Relaxed point defects in SnMgGa3P5 (C2221)

Each is one defect in a periodic cell, named by the atoms that it adds and removes. Nearby atoms may have rearranged, and its site needn't be the most stable one. Unless it was free, the lattice is the bulk crystal's, which may come from another functional.

Mg in place of one P atom (Ga24Mg9P39Sn8, charge +5), loosely relaxed in r2SCAN:
80
Lattice="0 11.2089 0 0 5.6045 -11.1559 -14.0826 2.8022 5.5779" pbc="T T T"
P -3.043 9.836 -9.752
P -0.077 7.083 -9.691
P -0.018 12.691 -9.734
P -3.052 15.381 -9.735
Ga -4.311 8.395 -8.399
Sn -1.551 5.593 -8.324
Sn -1.504 11.231 -8.34
Ga -4.354 13.992 -8.34
P -8.305 12.686 -7.057
P -8.369 6.931 -7.045
P -5.654 9.846 -6.968
P -3.037 7.054 -6.939
P -3.017 12.654 -6.931
P -5.668 15.403 -6.932
Ga -6.649 8.106 -5.88
Ga -10.007 11.691 -5.92
Ga -4.285 5.576 -5.581
Mg -1.476 8.426 -5.578
Mg -1.456 14.014 -5.554
Sn -12.645 14.077 -5.564
Ga -7.037 14.052 -5.561
Ga -9.666 16.676 -5.573
Sn -12.763 8.455 -5.527
Ga -4.284 11.216 -5.547
Mg -9.469 8.559 -5.445
P -3.01 4.181 -4.173
P -11 7.041 -4.197
P -5.654 6.995 -4.158
P -3.014 9.788 -4.183
P -5.673 12.643 -4.227
P -0.012 7.066 -4.122
P -11.077 12.642 -4.149
P -8.338 15.415 -4.131
Ga -6.984 5.575 -2.776
Sn -1.518 5.622 -2.757
Ga -4.318 8.438 -2.786
Mg -12.58 11.2 -2.777
Sn -1.516 11.237 -2.786
Ga -4.341 14.045 -2.771
Ga -9.71 14.052 -2.777
Mg -12.583 16.799 -2.736
Ga -6.701 11.523 -2.485
Ga -10.03 8.063 -2.293
P -5.684 4.202 -1.361
P -0.006 4.193 -1.363
P -14.059 7.015 -1.383
P -3.048 7.046 -1.378
P -5.681 9.778 -1.355
P -0.016 9.786 -1.399
P -14.059 12.611 -1.399
P -8.39 12.641 -1.382
P -3.042 12.646 -1.387
P -11.011 15.458 -1.383
P -8.302 6.933 -1.328
P -11.061 9.857 -1.327
Ga -7.034 2.835 0.017
Mg -1.551 2.834 0.006
Ga -4.348 5.63 0.004
Mg -1.537 8.428 0.01
Ga -9.653 11.212 0.032
Ga -4.302 11.22 0.026
Sn -12.569 14.032 -0.011
Ga -9.707 5.577 0.061
Sn -12.629 8.418 0.091
Ga -7.038 8.424 0.051
P -8.338 4.234 1.428
P -11.017 7.002 1.418
P -5.686 7.029 1.387
P -8.351 9.839 1.418
P -11.045 12.575 1.365
P -5.677 12.642 1.366
P -14.036 15.434 1.432
Ga -9.702 2.782 2.643
Ga -6.883 11.138 2.718
Ga -6.986 5.614 2.763
Mg -12.59 5.676 2.782
Ga -9.728 8.466 2.757
Mg -12.554 11.241 2.808
P -11.014 4.203 4.227
P -11.05 9.831 4.185

Mg in place of one P atom (Ga24Mg9P39Sn8, charge -1), loosely relaxed in r2SCAN:
80
Lattice="0 11.2089 0 0 5.6045 -11.1559 -14.0826 2.8022 5.5779" pbc="T T T"
P -3.128 9.701 -9.82
P -3.069 15.366 -9.763
P -0.045 12.647 -9.75
Sn -1.595 5.981 -8.692
Sn -1.52 11.058 -8.478
Ga -4.352 13.934 -8.413
Ga -4.442 8.374 -8.344
P -0.023 9.32 -7.464
P -0.08 4.429 -7.222
P -8.381 6.935 -7.039
P -5.759 9.786 -6.966
P -2.991 12.542 -7.017
P -8.401 12.578 -7.032
P -5.693 15.329 -6.985
P -3.151 6.996 -6.948
Mg -1.57 14.199 -5.798
Mg -1.482 8.318 -5.662
Ga -9.704 11.141 -5.664
Ga -4.42 5.584 -5.574
Ga -7.105 8.372 -5.605
Ga -4.332 11.158 -5.604
Ga -7.044 13.948 -5.626
Ga -9.732 16.781 -5.635
Sn -12.544 8.665 -5.469
Sn -12.611 13.993 -5.512
P -11.072 6.948 -4.274
P -3.099 4.154 -4.214
P -5.742 7.009 -4.212
P -8.421 9.779 -4.198
P -2.961 9.777 -4.22
P -11.059 12.493 -4.177
P -5.696 12.564 -4.223
P -8.351 15.407 -4.245
P -0.032 6.973 -4.092
P -0.277 13.071 -4.011
Mg -12.786 10.621 -3.401
Ga -9.771 8.334 -2.855
Ga -9.686 14.058 -2.88
Ga -7.047 5.595 -2.811
Ga -4.329 8.37 -2.835
Ga -7.036 11.148 -2.838
Sn -1.57 11.334 -2.758
Ga -4.388 13.975 -2.793
Mg -12.598 16.85 -2.789
Sn -1.513 5.442 -2.726
P -11.098 9.841 -1.482
Mg -11.537 12.501 -1.494
P -8.405 12.551 -1.457
P -5.741 4.162 -1.427
P -8.443 6.938 -1.437
P -3.011 6.99 -1.397
P -5.724 9.734 -1.427
P -11.182 15.3 -1.404
P -3.111 12.627 -1.299
P -0.028 4.021 -1.183
Ga -9.788 5.494 -0.065
Ga -4.37 5.554 -0.053
Ga -7.056 8.307 -0.051
Sn -12.655 8.426 -0.047
Mg -1.493 8.481 -0.048
Ga -9.63 11.081 0.045
Ga -4.408 11.119 0.005
Ga -7.079 13.971 -0.04
Sn -13.109 14.089 0.215
Mg -1.49 2.521 0.313
P -8.389 4.17 1.343
P -5.712 6.943 1.342
P -11.105 6.955 1.31
P -11.049 12.514 1.273
P -8.336 9.696 1.409
P -5.743 12.576 1.353
Ga -9.704 2.698 2.665
Ga -7.055 5.565 2.746
Ga -9.791 8.349 2.751
Ga -7.007 11.148 2.774
Mg -12.591 11.277 2.816
Mg -12.533 5.636 2.869
P -10.958 4.138 4.055
P -11.094 9.779 4.164
P -14.044 12.788 4.22

Mg in place of one P atom (Ga24Mg9P39Sn8, charge -3), relaxed in r2SCAN:
80
Lattice="0 11.2089 0 0 5.6045 -11.1559 -14.0826 2.8022 5.5779" pbc="T T T"
Mg -0.018 7.759 -9.767
P -3.078 15.323 -9.771
Sn -1.597 5.796 -8.58
Sn -1.58 11.08 -8.51
Ga -4.387 8.388 -8.38
Ga -7.038 11.206 -8.356
Ga -4.381 13.95 -8.396
P -0.568 9.004 -7.722
P -0.055 4.301 -7.088
P -3.204 6.933 -6.956
P -5.705 9.802 -6.96
P -8.423 12.581 -6.98
P -2.996 12.575 -7.021
P -5.76 15.308 -7.008
P -8.27 6.926 -6.948
Mg -1.483 14.047 -5.669
Ga -4.504 5.552 -5.645
Mg -1.579 8.225 -5.604
Ga -9.723 11.177 -5.551
Ga -4.315 11.192 -5.601
Ga -7.089 13.969 -5.6
Ga -9.671 16.772 -5.568
Ga -7.042 8.401 -5.549
Sn -12.501 8.588 -5.374
Sn -12.495 13.904 -5.433
P -3.155 4.171 -4.352
P -10.994 6.918 -4.19
P -5.706 7.031 -4.181
P -2.981 9.786 -4.216
P -5.726 12.575 -4.242
P -14.079 15.399 -4.175
P -8.316 15.424 -4.167
P -0.057 6.968 -4.061
P -8.381 9.804 -4.141
P -10.885 12.633 -4.015
Ga -4.398 14.001 -2.892
Ga -7.03 5.646 -2.793
Ga -9.757 8.385 -2.786
Ga -4.385 8.471 -2.809
Ga -7.047 11.226 -2.783
Sn -1.428 11.225 -2.816
Sn -1.65 5.433 -2.727
Ga -9.63 14.112 -2.702
Mg -12.565 16.825 -2.745
Mg -12.243 11.922 -2.061
P -3.109 7.097 -1.452
P -3.024 12.645 -1.452
P -5.727 4.192 -1.448
P -8.358 7.048 -1.386
P -11.069 9.839 -1.358
P -5.716 9.854 -1.392
P -8.361 12.609 -1.362
P -10.957 15.53 -1.32
Mg -1.835 3.51 -0.736
Ga -4.462 5.686 -0.084
Sn -12.44 13.868 -0.075
Ga -7.028 2.812 -0.006
Ga -9.661 5.664 0.048
Sn -12.651 8.413 0.016
Mg -1.501 8.407 -0.042
Ga -7.057 8.456 -0.002
Ga -4.316 11.198 -0.006
Ga -9.709 11.212 0.073
P -3.204 4.215 1.235
P -14.026 15.4 1.272
P -8.334 4.203 1.415
P -11.093 6.978 1.426
P -5.771 7.021 1.368
P -8.394 9.801 1.426
P -5.696 12.602 1.356
P -10.936 12.601 1.538
Mg -12.5 5.428 2.817
Ga -9.776 8.398 2.809
Ga -6.994 11.161 2.765
Ga -9.571 2.744 2.859
Mg -12.596 11.249 2.857
P -10.89 4.112 4.171
P -11.076 9.793 4.227
P -14.032 12.7 4.277
P -13.496 6.212 4.937

Mg in place of one P atom (Ga24Mg9P39Sn8, charge +2, atomic moments summing to 0.6 μB), loosely relaxed in r2SCAN:
80
Lattice="0 11.2089 0 0 5.6045 -11.1559 -14.0826 2.8022 5.5779" pbc="T T T"
Mg -1.173 7.815 -10.681
P -2.98 9.657 -9.723
P -3.015 15.383 -9.699
Sn -1.54 5.821 -8.436
Sn -1.456 11.161 -8.364
Ga -4.411 8.339 -8.3
Ga -7.008 11.176 -8.318
Ga -4.326 13.996 -8.295
Ga -6.997 16.759 -8.329
P -0.009 4.353 -7.054
P -8.357 6.944 -6.97
P -8.344 12.601 -6.978
P -3.084 7.035 -6.858
P -5.692 9.77 -6.92
P -2.997 12.565 -6.95
P -5.671 15.368 -6.898
Mg -1.453 14.041 -5.666
Ga -7.047 8.36 -5.555
Mg -1.481 8.4 -5.551
Ga -4.307 11.144 -5.552
Ga -9.631 11.185 -5.592
Ga -7.057 14.004 -5.56
Ga -9.699 16.782 -5.553
Ga -4.352 5.564 -5.506
Sn -12.542 13.944 -5.533
Sn -12.475 8.672 -5.407
P -11.025 6.998 -4.156
P -5.686 6.987 -4.156
P -11.005 12.504 -4.176
P -5.708 12.548 -4.209
P -14.047 15.402 -4.169
P -2.969 4.131 -4.13
P -8.339 9.777 -4.149
P -2.995 9.755 -4.116
P -8.361 15.394 -4.125
Mg -12.539 10.961 -2.967
Sn -1.349 5.667 -2.87
Ga -6.992 5.576 -2.759
Ga -9.658 8.342 -2.769
Ga -6.997 11.141 -2.753
Sn -1.43 11.221 -2.804
Ga -4.423 13.89 -2.825
Ga -9.711 13.967 -2.769
Mg -12.57 16.84 -2.761
Ga -4.346 8.351 -2.743
P -14.024 12.418 -1.515
P -8.341 6.937 -1.366
P -10.979 9.797 -1.418
P -8.343 12.565 -1.403
P -11.027 15.409 -1.409
P -0.073 4.016 -1.266
P -5.657 4.146 -1.331
P -2.959 6.962 -1.347
P -5.667 9.75 -1.34
P -2.961 12.601 -1.311
Mg -2.744 3.96 -1.113
Sn -12.51 13.892 -0.073
Ga -9.694 5.549 0.031
Sn -12.488 8.405 -0.003
Ga -7.056 8.38 0.021
Mg -1.465 8.441 0.045
Ga -9.67 11.184 0.011
Ga -7.047 13.957 0.036
Ga -4.408 5.645 0.137
Ga -4.352 11.147 0.068
P -14.034 15.379 1.271
P -8.333 4.188 1.431
P -11.041 6.939 1.421
P -8.359 9.783 1.431
P -13.927 9.914 1.438
P -11.01 12.537 1.414
P -5.699 12.573 1.409
P -5.704 7.03 1.457
Ga -9.673 2.755 2.786
Mg -12.582 5.526 2.783
Ga -9.716 8.376 2.794
Mg -12.522 11.334 2.985
P -10.944 4.239 4.141
P -11.031 9.777 4.214
P -14.03 12.785 4.37

Mg in place of one P atom (Ga24Mg9P39Sn8, charge +4, atomic moments summing to 0.3 μB), relaxed in r2SCAN:
80
Lattice="0 11.2089 0 0 5.6045 -11.1559 -14.0826 2.8022 5.5779" pbc="T T T"
P -3.035 9.818 -9.766
P -0.063 7.072 -9.704
P -0.008 12.676 -9.735
P -3.048 15.381 -9.746
Ga -4.318 8.402 -8.395
Ga -6.98 11.214 -8.387
Ga -6.91 16.764 -8.415
Sn -1.551 5.599 -8.33
Sn -1.511 11.225 -8.349
Ga -4.361 14.002 -8.348
P -8.311 12.668 -7.051
P -8.362 6.957 -7.025
P -5.645 9.837 -6.976
P -3.038 7.052 -6.942
P -3.022 12.656 -6.944
P -5.676 15.404 -6.932
Ga -9.944 11.605 -5.855
Ga -6.727 8.193 -5.791
Ga -4.297 5.582 -5.576
Mg -1.48 8.423 -5.578
Ga -4.294 11.216 -5.559
Ga -7.046 14.046 -5.566
Mg -1.468 14.013 -5.56
Sn -12.623 14.064 -5.567
Ga -9.665 16.714 -5.577
Sn -12.743 8.441 -5.54
Mg -9.433 8.664 -5.318
P -3.013 4.175 -4.174
P -11.028 7.018 -4.2
P -5.646 6.992 -4.16
P -3.02 9.788 -4.186
P -5.678 12.64 -4.229
P -0.007 7.059 -4.134
P -11.065 12.632 -4.147
P -8.342 15.423 -4.138
Ga -6.985 5.586 -2.778
Sn -1.514 5.617 -2.763
Ga -4.327 8.432 -2.786
Mg -12.58 11.204 -2.778
Sn -1.516 11.232 -2.794
Ga -9.708 14.049 -2.779
Ga -4.345 14.04 -2.77
Mg -12.583 16.801 -2.736
Ga -6.734 11.489 -2.519
Ga -9.978 8.123 -2.377
P -5.686 4.204 -1.366
P -14.068 7.013 -1.386
P -3.045 7.042 -1.382
P -5.684 9.779 -1.357
P -0.019 9.78 -1.405
P -14.063 12.61 -1.398
P -8.389 12.634 -1.386
P -3.04 12.641 -1.39
P -11.015 15.452 -1.385
P -8.313 6.944 -1.341
P -11.059 9.86 -1.336
Ga -7.035 2.834 0.015
Mg -1.536 2.828 -0.004
Ga -9.706 5.581 0.05
Ga -4.346 5.625 0.005
Ga -7.043 8.42 0.046
Mg -1.529 8.415 0.011
Ga -9.659 11.21 0.031
Ga -4.313 11.225 0.026
Sn -12.567 14.027 -0.003
Sn -12.616 8.412 0.075
P -8.344 4.231 1.43
P -11.015 6.998 1.414
P -5.686 7.028 1.385
P -8.349 9.837 1.42
P -11.039 12.576 1.377
P -5.685 12.643 1.371
P -14.043 15.44 1.425
Ga -9.701 2.783 2.679
Mg -12.578 5.661 2.784
Ga -9.725 8.458 2.765
Mg -12.553 11.231 2.805
P -11.027 4.199 4.216
P -14.078 6.994 4.207
P -11.04 9.836 4.189

Sn in place of one Mg atom (Ga24Mg7P40Sn9, charge +2), loosely relaxed in r2SCAN:
80
Lattice="0 11.2089 0 0 5.6045 -11.1559 -14.0826 2.8022 5.5779" pbc="T T T"
P -3.059 9.768 -9.798
P -3.056 15.395 -9.758
Sn -1.466 5.581 -8.418
Ga -4.424 8.454 -8.4
Ga -7.032 11.224 -8.366
Sn -1.583 11.232 -8.415
Ga -4.401 14.022 -8.371
Ga -7.023 16.82 -8.364
P 0.001 4.189 -6.968
P -8.382 6.993 -6.993
P -3.056 7.01 -7.005
P -5.722 9.799 -6.952
P -0.019 9.798 -6.999
P -8.382 12.608 -6.99
P -3.049 12.654 -6.975
P -5.709 15.412 -6.952
Sn -12.528 8.407 -5.581
Ga -7.087 8.407 -5.579
Sn -1.534 8.407 -5.582
Ga -9.699 11.212 -5.574
Ga -4.383 11.235 -5.627
Sn -12.552 14.012 -5.581
Ga -7.07 14.014 -5.577
Mg -1.509 14.011 -5.577
Ga -9.698 16.807 -5.578
Ga -4.386 5.58 -5.533
P -3.052 4.161 -4.186
P -11.033 6.97 -4.176
P -5.724 7.015 -4.208
P -0.02 7.017 -4.163
P -14.075 9.836 -4.217
P -8.38 9.82 -4.164
P -3.054 9.801 -4.159
P -11.045 12.584 -4.175
P -5.707 12.612 -4.208
P -14.073 15.412 -4.163
P -8.379 15.417 -4.163
Ga -7.029 5.592 -2.786
Ga -9.714 8.395 -2.794
Ga -4.424 8.364 -2.764
Mg -12.553 11.169 -2.811
Ga -7.021 11.204 -2.793
Ga -9.719 14.002 -2.788
Ga -4.401 14.003 -2.789
Mg -12.563 16.81 -2.783
Sn -1.582 5.58 -2.749
Sn -1.466 11.23 -2.744
P -5.713 4.189 -1.378
P -8.377 6.987 -1.415
P -3.056 7.047 -1.369
P -11.014 9.849 -1.406
P -5.708 9.802 -1.378
P -8.364 12.599 -1.417
P -3.053 12.628 -1.405
P -11.038 15.428 -1.402
Mg -1.508 2.804 -0.035
Ga -9.702 5.604 0.003
Ga -4.388 5.609 -0.003
Sn -12.524 8.401 -0.046
Ga -7.072 8.402 -0.003
Mg -1.509 8.402 0.033
Ga -9.668 11.208 0
Ga -4.359 11.211 -0.003
Sn -12.521 14.018 0.044
Ga -7.072 14.019 0.002
P -8.375 4.223 1.417
P -11.043 6.992 1.4
P -5.715 7.021 1.375
P -8.364 9.82 1.416
P -11.015 12.567 1.405
P -5.709 12.617 1.372
P -14.079 15.425 1.387
Ga -9.714 2.814 2.794
Mg -12.564 5.607 2.782
Ga -9.719 8.417 2.789
Mg -12.554 11.246 2.809
P -11.031 4.24 4.172
P -14.077 7.006 4.159
P -11.042 9.836 4.172
P -14.078 12.58 4.213

Sn in place of one Mg atom (Ga24Mg7P40Sn9, charge +1, atomic moments summing to 0.5 μB), relaxed in r2SCAN:
80
Lattice="0 11.2089 0 0 5.6045 -11.1559 -14.0826 2.8022 5.5779" pbc="T T T"
P -3.063 9.789 -9.794
P -3.033 15.412 -9.735
Sn -1.442 5.605 -8.37
Ga -4.404 8.458 -8.385
Ga -7.032 11.224 -8.368
Sn -1.577 11.235 -8.398
Ga -4.396 14.034 -8.369
Ga -7.019 16.822 -8.366
P -8.38 6.993 -6.996
P -3.046 7.047 -6.981
P -5.725 9.808 -6.956
P -0.043 9.774 -7.002
P -8.378 12.607 -6.983
P -3.059 12.666 -6.969
P -5.71 15.421 -6.948
Sn -12.546 8.401 -5.592
Ga -7.08 8.41 -5.584
Ga -9.698 11.205 -5.575
Ga -4.447 11.295 -5.623
Sn -12.557 13.993 -5.588
Ga -7.095 14.04 -5.574
Mg -1.501 14.029 -5.587
Ga -9.713 16.809 -5.596
Ga -4.37 5.596 -5.54
Sn -1.575 8.464 -5.467
P -3.042 4.177 -4.183
P -11.035 6.971 -4.19
P -5.72 7.016 -4.209
P -14.079 9.845 -4.224
P -8.369 9.818 -4.166
P -11.046 12.569 -4.171
P -0.006 12.617 -4.199
P -5.744 12.66 -4.2
P -14.073 15.405 -4.175
P -8.401 15.433 -4.163
P -3.186 9.904 -4.145
Ga -7.03 5.597 -2.792
Sn -1.549 5.625 -2.781
Ga -9.715 8.395 -2.802
Ga -4.437 8.382 -2.761
Mg -12.556 11.151 -2.792
Ga -7.017 11.209 -2.791
Sn -1.501 11.231 -2.757
Ga -9.72 13.992 -2.789
Ga -4.395 14.019 -2.791
Mg -12.552 16.799 -2.799
P -5.715 4.194 -1.381
P 0 4.199 -1.439
P -14.045 6.977 -1.398
P -8.373 6.985 -1.424
P -3.055 7.057 -1.378
P -11.015 9.813 -1.402
P -5.717 9.804 -1.362
P -0.002 9.768 -1.398
P -8.368 12.588 -1.413
P -3.06 12.642 -1.394
P -11.034 15.416 -1.404
Mg -1.515 2.821 -0.032
Ga -9.643 5.549 -0.01
Ga -4.39 5.622 -0.008
Sn -12.448 8.313 0.019
Ga -7.086 8.406 0.003
Mg -1.507 8.414 0.034
Ga -9.687 11.195 -0.006
Ga -4.348 11.207 0.012
Sn -12.543 14.003 0.024
Ga -7.049 13.993 -0.001
P -14.066 9.779 1.34
P -8.34 4.184 1.416
P -10.938 6.885 1.415
P -5.719 7.031 1.377
P -8.374 9.822 1.423
P -11.028 12.563 1.4
P -5.691 12.614 1.382
Ga -9.717 2.805 2.788
Mg -12.56 5.597 2.769
Ga -9.715 8.394 2.788
Mg -12.58 11.207 2.771
P -11.032 4.235 4.167
P -11.051 9.824 4.159

Sn in place of one Ga atom (Ga23Mg8P40Sn9, charge -1), relaxed in r2SCAN:
80
Lattice="0 11.2089 0 0 5.6045 -11.1559 -14.0826 2.8022 5.5779" pbc="T T T"
P -3.033 9.779 -9.787
P -3.051 15.397 -9.765
P -0.026 12.671 -9.748
Sn -1.499 5.597 -8.368
Ga -4.36 8.386 -8.386
Sn -1.524 11.222 -8.377
Ga -4.381 14.009 -8.37
P -8.478 18.028 -7.182
P -3.037 7.025 -6.972
P -5.639 9.847 -7.019
P -0.019 9.778 -7.014
P -8.371 12.598 -6.991
P -3.049 12.649 -6.962
P -5.705 15.39 -6.959
Ga -4.323 5.57 -5.597
Sn -12.541 8.396 -5.591
Sn -7.216 8.404 -5.556
Mg -1.505 8.408 -5.584
Ga -4.343 11.231 -5.567
Ga -9.738 11.273 -5.559
Sn -12.595 14.031 -5.585
Ga -7.064 13.999 -5.584
Mg -1.487 14.008 -5.581
Ga -9.718 16.764 -5.607
P -3.023 4.154 -4.181
P -5.619 6.932 -4.161
P -10.992 6.977 -4.197
P -0.023 7.023 -4.163
P -14.064 9.813 -4.192
P -3.033 9.789 -4.192
P -11.053 12.611 -4.169
P -5.704 12.625 -4.195
P -8.367 15.413 -4.18
P -8.518 10.039 -3.952
Ga -7.014 5.569 -2.786
Sn -1.52 5.592 -2.774
Ga -4.358 8.411 -2.779
Mg -12.563 11.209 -2.803
Sn -1.506 11.234 -2.794
Ga -9.72 14.011 -2.786
Ga -4.379 14.012 -2.783
Mg -12.544 16.822 -2.803
Ga -9.765 8.421 -2.74
Ga -6.999 11.295 -2.698
P -5.704 4.185 -1.363
P -14.06 6.978 -1.404
P -8.37 6.975 -1.45
P -3.049 7.034 -1.374
P -5.697 9.791 -1.382
P -11.045 9.858 -1.386
P -8.375 12.642 -1.368
P -3.049 12.636 -1.386
P -11.023 15.445 -1.414
Ga -7.083 2.831 0.032
Mg -1.493 2.791 -0.006
Ga -9.699 5.607 -0.013
Ga -4.362 5.605 -0.002
Sn -12.573 8.422 0.015
Ga -7.06 8.368 -0.045
Mg -1.518 8.429 -0.003
Ga -9.681 11.203 0.006
Ga -4.362 11.214 -0.004
Sn -12.565 13.99 -0.025
P -8.381 4.241 1.435
P -11.027 6.973 1.387
P -5.699 7.017 1.362
P -8.354 9.767 1.363
P -11.031 12.556 1.386
P -5.708 12.621 1.366
P -14.066 15.44 1.39
Ga -9.755 2.79 2.74
Ga -6.995 11.139 2.717
Mg -12.54 5.593 2.787
Ga -7.019 5.634 2.781
Ga -9.716 8.4 2.775
Mg -12.568 11.208 2.782
P -11.033 9.826 4.141
P -10.995 4.225 4.183
P -14.081 6.955 4.158
P -14.077 12.596 4.169

Ga in place of one Mg atom (Ga55Mg17P90Sn18, charge +1), relaxed in r2SCAN:
180
Lattice="14.0826 8.4067 0 14.0826 -8.4067 0 0 0 -16.7338" pbc="T T T"
Ga 9.728 -2.789 -16.709
Sn 15.587 2.764 -16.705
Ga 21.108 2.812 -16.731
P 8.358 -1.386 -15.364
P 13.981 -1.307 -15.395
P 11.096 1.323 -15.382
P 22.458 1.41 -15.363
P 8.39 4.193 -15.362
P 14.078 -6.988 -15.338
P 11.028 -4.234 -15.345
P 17.097 -4.197 -15.339
P 3.037 -1.431 -15.339
P 19.802 -1.401 -15.317
P 25.117 -1.433 -15.343
P 5.69 1.424 -15.316
P 17.139 1.354 -15.329
P 14.082 4.215 -15.342
P 19.783 4.211 -15.323
Mg 15.59 -5.604 -13.951
Ga 9.697 -0.028 -13.953
Mg 15.576 0.007 -13.955
Ga 9.687 -5.612 -13.941
Ga 7.056 -2.808 -13.943
Sn 12.516 -2.787 -13.946
Ga 18.439 -2.799 -13.944
Ga 4.346 0 -13.947
Ga 21.158 -0.004 -13.945
Sn 26.64 0 -13.944
Ga 7.065 2.802 -13.947
Sn 12.596 2.789 -13.935
Ga 18.446 2.799 -13.938
Ga 9.698 5.601 -13.949
Mg 15.596 5.605 -13.94
P 14.082 -4.181 -12.591
P 19.788 -4.215 -12.576
P 5.704 -1.409 -12.578
P 17.112 -1.373 -12.567
P 3.04 1.43 -12.554
P 8.385 1.386 -12.551
P 19.793 1.383 -12.573
P 11.034 4.202 -12.57
P 17.13 4.227 -12.554
P 14.076 6.985 -12.554
P 8.367 -4.217 -12.532
P 11.02 -1.369 -12.529
P 22.462 -1.417 -12.53
P 14.09 1.371 -12.532
P 25.117 1.432 -12.546
Mg 12.581 -5.59 -11.178
Ga 18.466 -5.605 -11.158
Sn 15.603 -2.799 -11.151
Ga 21.096 -2.803 -11.158
Sn 1.517 -0.004 -11.156
Ga 7.018 -0.004 -11.165
Ga 18.461 0.001 -11.163
Ga 23.805 0.001 -11.153
Ga 9.719 2.797 -11.157
Ga 21.092 2.799 -11.154
Mg 12.562 5.596 -11.168
Ga 18.469 5.606 -11.156
Ga 9.709 -2.813 -11.145
Mg 12.566 -0.002 -11.139
Sn 15.611 2.807 -11.142
P 14.077 -6.986 -9.769
P 11.036 -4.238 -9.77
P 17.124 -4.234 -9.758
P 3.05 -1.427 -9.758
P 8.37 -1.389 -9.781
P 14.078 -1.389 -9.754
P 25.117 -1.431 -9.768
P 11.027 1.376 -9.764
P 17.131 1.372 -9.754
P 22.45 1.411 -9.78
P 8.375 4.215 -9.785
P 14.078 4.227 -9.764
P 19.783 -1.392 -9.749
P 5.713 1.414 -9.749
P 19.789 4.215 -9.74
Ga 9.694 -5.607 -8.368
Mg 15.592 -5.612 -8.366
Ga 7.067 -2.803 -8.365
Sn 12.555 -2.809 -8.363
Ga 18.441 -2.804 -8.37
Ga 4.367 0 -8.367
Ga 9.692 0 -8.367
Mg 15.594 -0.001 -8.367
Ga 21.14 0 -8.367
Sn 26.642 0 -8.367
Ga 7.067 2.803 -8.37
Sn 12.555 2.809 -8.37
Ga 18.441 2.803 -8.364
Ga 9.694 5.608 -8.366
Mg 15.592 5.611 -8.367
P 14.078 -4.228 -6.969
P 19.79 -4.216 -6.995
P 5.714 -1.414 -6.986
P 11.026 -1.377 -6.968
P 17.131 -1.373 -6.979
P 22.45 -1.41 -6.954
P 3.05 1.425 -6.976
P 8.37 1.389 -6.953
P 14.079 1.388 -6.98
P 19.784 1.391 -6.986
P 25.116 1.431 -6.966
P 11.035 4.238 -6.963
P 17.125 4.233 -6.975
P 14.077 6.985 -6.965
P 8.375 -4.214 -6.949
Mg 12.562 -5.597 -5.566
Ga 18.469 -5.606 -5.578
Ga 9.719 -2.798 -5.575
Sn 15.611 -2.808 -5.591
Ga 21.093 -2.8 -5.58
Sn 1.517 0.002 -5.578
Ga 7.017 0.003 -5.569
Mg 12.567 0.001 -5.596
Ga 18.461 -0.001 -5.572
Ga 23.805 -0.001 -5.58
Ga 9.71 2.812 -5.588
Sn 15.603 2.797 -5.583
Ga 21.096 2.803 -5.576
Mg 12.581 5.589 -5.557
Ga 18.466 5.605 -5.576
P 14.076 -6.986 -4.18
P 11.035 -4.203 -4.163
P 17.13 -4.229 -4.179
P 3.039 -1.432 -4.179
P 8.385 -1.387 -4.183
P 14.09 -1.372 -4.202
P 19.793 -1.384 -4.161
P 25.118 -1.432 -4.188
P 5.703 1.409 -4.156
P 11.02 1.368 -4.204
P 17.112 1.371 -4.167
P 22.462 1.417 -4.204
P 8.368 4.217 -4.202
P 19.787 4.214 -4.159
P 14.082 4.181 -4.144
Ga 9.698 -5.601 -2.784
Mg 15.596 -5.607 -2.793
Ga 7.064 -2.802 -2.788
Sn 12.596 -2.789 -2.797
Ga 18.446 -2.8 -2.796
Ga 4.346 -0.001 -2.788
Ga 9.696 0.028 -2.782
Mg 15.577 -0.008 -2.778
Ga 21.158 0.003 -2.789
Sn 26.64 0 -2.789
Ga 7.057 2.808 -2.792
Sn 12.516 2.787 -2.789
Ga 18.438 2.798 -2.79
Ga 9.688 5.612 -2.793
Mg 15.59 5.603 -2.782
P 8.39 -4.193 -1.372
P 14.082 -4.215 -1.392
P 19.784 -4.211 -1.412
P 5.691 -1.424 -1.418
P 17.139 -1.355 -1.404
P 22.458 -1.411 -1.37
P 11.095 -1.322 -1.351
P 3.038 1.429 -1.394
P 8.358 1.386 -1.37
P 19.802 1.4 -1.418
P 25.117 1.432 -1.39
P 11.028 4.234 -1.388
P 17.097 4.195 -1.394
P 14.078 6.987 -1.396
P 13.981 1.306 -1.34
Mg 12.57 -5.609 0.001
Ga 18.447 -5.589 -0.001
Sn 15.587 -2.766 -0.029
Ga 21.108 -2.813 -0.003
Sn 1.512 -0.001 0
Ga 6.984 0 0
Ga 12.53 0 0
Ga 18.495 0 -0.001
Ga 23.81 0 0.001
Ga 9.728 2.79 -0.025
Mg 12.57 5.608 -0.001
Ga 18.447 5.59 0
